Relaxed surfaces of MgBeB4C4 (Cm)

Miller indices refer to the conventional cell with roughly a = 13.7 Å, b = 2.7 Å, c = 4.6 Å, beta = 97.3°. A slab's termination, or an adsorbate's site, needn't be the most stable one. Unless it was free, the lattice is the bulk crystal's, which may come from another functional.

A (100) slab (16 B, 4 Be, 16 C and 4 Mg atoms), relaxed in r2SCAN+rVV10 with the first 18 atoms held:
40
Lattice="4.6255 0 0 0 5.4829 0 0 0 27.8748" pbc="T T F"
C 2.376 1.371 12.023
C 2.376 4.112 12.023
B 3.153 0 12.086
B 3.153 2.741 12.086
B 0.828 1.371 12.289
B 0.828 4.112 12.289
C 0.058 0 12.438
C 0.058 2.741 12.438
Mg 3.749 1.371 13.937
Mg 3.749 4.112 13.937
C 2.762 0 15.687
B 1.998 1.371 15.671
C 2.762 2.741 15.687
B 1.998 4.112 15.671
B 4.287 0 15.973
C 0.467 1.371 15.979
B 4.287 2.741 15.973
C 0.467 4.112 15.979
Mg 4.581 0 7.39
B 2.908 0 8.949
C 3.668 1.372 8.944
B 2.924 2.741 8.867
C 3.668 4.111 8.944
C 1.365 0 9.154
B 0.572 1.402 9.172
C 1.395 2.741 9.212
B 0.572 4.081 9.172
Be 2.266 1.409 10.259
Be 2.266 4.074 10.259
Be 1.375 0 17.069
Be 1.351 2.741 17.054
C 1.52 0 18.82
C 1.493 2.741 18.79
B 2.299 1.412 18.903
B 2.299 4.071 18.903
B 4.609 0 19.074
B 4.598 2.741 19.134
C 3.823 1.379 19.219
C 3.823 4.104 19.219
Mg 2.896 0 20.586

A (010) slab (32 B, 8 Be, 32 C and 8 Mg atoms), relaxed in r2SCAN+rVV10:
80
Lattice="4.6255 0 0 -1.7417 13.5548 0 0 0 23.9151" pbc="T T F"
Be 2.102 10.282 6.728
Mg -0.014 0.109 7.017
Be 1.216 3.617 7.064
C 0.055 4.817 7.061
C 2.803 8.825 7.081
C 1.577 11.825 7.117
C 1.297 1.862 7.165
B 3.339 4.601 7.452
B -0.52 9.061 7.566
B 2.601 1.717 7.696
B 0.27 11.941 7.68
Mg -0.85 6.752 8.016
C 2.298 4.803 8.434
B 0.774 5.006 8.489
B 2.04 8.646 8.474
C 3.699 1.544 8.626
B 0.579 1.924 8.611
C 0.514 8.853 8.561
B 2.277 11.747 8.597
C -0.829 12.045 8.624
B 3.122 4.866 9.815
C 0.002 5.24 9.807
C 2.769 8.551 9.857
B -0.331 8.782 9.901
Be 1.356 9.876 9.935
Mg 0.006 0.022 10.007
B 2.859 1.666 9.966
C 1.334 1.924 9.988
C 1.507 11.645 9.967
B -0.032 11.888 10.032
Mg 3.692 6.76 11.102
Be 2.204 3.068 11.204
C 2.34 4.836 11.186
B 0.801 5.113 11.177
B 1.998 8.493 11.23
C 0.474 8.773 11.236
C 3.632 1.707 11.33
B 0.539 1.955 11.322
B 2.271 11.689 11.362
C -0.837 12.022 11.366
C 0.034 5.245 12.549
B 3.142 4.912 12.553
C 2.761 8.485 12.585
B -0.332 8.733 12.593
B 2.869 1.716 12.685
C 1.345 1.996 12.679
Be 1.333 9.845 12.711
C 1.469 11.614 12.729
B -0.07 11.89 12.738
Mg 2.822 13.537 12.813
C 2.378 4.868 13.948
B 0.838 5.111 13.883
Mg -0.865 6.799 13.908
B 1.989 8.443 13.949
C 0.464 8.701 13.927
B 0.54 2.004 14.014
Be 2.227 3.098 13.98
C 3.64 1.773 14.059
B 2.251 11.643 14.1
C -0.869 12.017 14.108
B 3.148 4.969 15.318
C 0.042 5.268 15.292
C 2.829 8.321 15.289
B -0.292 8.701 15.305
B 2.911 1.868 15.441
C 1.385 2.076 15.354
B -0.097 11.783 15.427
C 1.427 11.58 15.481
Mg -1.721 13.529 15.899
B 1.141 5.163 16.235
B 1.73 8.494 16.219
B 0.35 2.284 16.349
B 2.468 11.378 16.463
C 3.674 2.047 16.834
C 2.448 5.047 16.798
C 0.426 8.639 16.751
Mg -0.884 6.887 16.899
Be 0.346 10.394 16.851
C -0.816 11.595 16.854
Be 2.973 3.505 17.187

A (100) slab (8 B, 2 Be, 8 C and 2 Mg atoms), relaxed in r2SCAN+rVV10 with the first 9 atoms held:
20
Lattice="2.7415 0 0 0 4.6255 0 0 0 26.1408" pbc="T T F"
B 0 3.153 10.352
B 1.371 0.828 10.555
C 0 0.058 10.704
Mg 1.371 3.749 12.203
B 1.371 1.998 13.937
C 0 2.762 13.953
C 1.371 0.467 14.245
B 0 4.287 14.239
Be 0 1.363 15.325
B 0 3.06 7.171
C 1.371 3.774 7.27
B 1.371 0.692 7.382
C 0 1.485 7.428
Be 1.371 2.336 8.502
C 1.371 2.38 10.316
C 0 1.49 17.081
B 1.371 2.261 17.144
B 0 4.57 17.328
C 1.371 3.8 17.467
Mg 0 2.843 19.011

A (401) slab (16 B, 4 Be, 16 C and 4 Mg atoms), relaxed in r2SCAN+rVV10 with the first 17 atoms held:
40
Lattice="2.7415 0 0 1.3707 12.1813 0 0 0 25.9001" pbc="T T F"
B 1.371 0.768 10.783
B 2.741 7.566 11.02
C 2.741 1.394 11.221
Be 1.371 11.65 11.582
C 2.741 8.642 12.164
B 2.741 2.503 12.307
B 1.371 9.365 12.468
C 1.371 3.168 12.76
Mg 1.371 7.032 12.89
C 1.371 10.799 13.109
B 1.371 4.612 13.356
B 2.741 11.41 13.593
C 2.741 5.238 13.794
Be 2.741 3.312 14.156
C 1.371 0.304 14.737
B 2.741 6.346 14.881
B 2.741 1.028 15.042
B 1.371 8.045 6.573
C 2.741 8.235 6.809
B 2.741 9.312 8.024
C 1.371 9.76 8.626
Be 1.371 8.381 9.601
B 1.371 10.92 9.667
C 2.741 4.765 9.773
B 1.371 5.513 9.871
Mg 1.371 3.168 10.242
C 2.741 11.53 10.178
C 1.371 6.955 10.521
C 1.371 7.01 15.319
Mg 1.371 10.857 15.576
C 2.741 2.466 15.72
B 1.371 8.578 15.758
C 2.741 9.217 16.055
B 1.371 3.074 16.178
Be 2.741 7.435 16.521
C 1.371 4.209 17.291
B 2.741 4.861 17.572
Mg 2.741 2.372 18.047
C 2.741 6.45 18.196
B 1.371 6.677 18.433

A (201) slab (24 B, 6 Be, 24 C and 6 Mg atoms), relaxed in r2SCAN+rVV10 with the first 24 atoms held:
60
Lattice="5.4829 0 0 1.3707 8.726 0 0 0 25.3608" pbc="T T F"
B 1.371 4.582 10.753
B 4.112 4.582 10.753
B 2.741 1.074 11.016
B 5.483 1.074 11.016
C 2.741 5.084 11.381
C 5.483 5.084 11.381
C 2.741 1.765 12.426
C 5.483 1.765 12.426
B 2.741 6.288 12.377
B 5.483 6.288 12.377
Mg 1.371 0.012 12.645
Mg 4.112 0.012 12.645
Be 1.371 4.81 12.758
Be 4.112 4.81 12.758
B 1.371 2.366 12.931
B 4.112 2.366 12.931
C 1.371 6.756 12.98
C 4.112 6.756 12.98
C 1.371 3.547 13.965
C 4.112 3.547 13.965
B 1.371 7.495 14.345
B 4.112 7.495 14.345
B 2.741 3.987 14.608
B 5.483 3.987 14.608
B 4.113 2.035 7.211
B 1.372 1.865 7.566
C 2.766 2.184 7.657
C 5.46 2.183 7.658
B 2.738 3.298 8.845
B 5.487 3.297 8.846
Mg 2.742 5.886 9.031
Mg 5.481 5.874 8.973
C 1.372 7.486 9.036
C 4.109 7.487 9.034
Be 4.112 1.82 9.231
B 2.741 8.177 9.347
C 4.113 3.748 9.418
B 5.482 8.121 9.381
C 1.372 3.714 9.47
C 4.112 0.602 10.411
C 1.37 0.652 10.396
Be 1.371 2.41 10.801
C 2.742 8.023 14.938
C 5.483 8.026 14.935
B 1.371 0.669 15.79
B 4.112 0.671 15.789
C 2.742 4.768 15.997
C 5.482 4.769 15.997
Be 1.371 8.087 16.241
Be 4.112 8.087 16.241
C 2.741 1.196 16.271
C 5.483 1.196 16.272
Mg 1.371 2.856 16.337
Mg 4.112 2.855 16.354
B 1.371 5.317 16.445
B 4.112 5.318 16.445
C 1.371 6.651 17.52
C 4.112 6.652 17.521
B 2.741 6.798 17.806
B 5.483 6.799 17.806
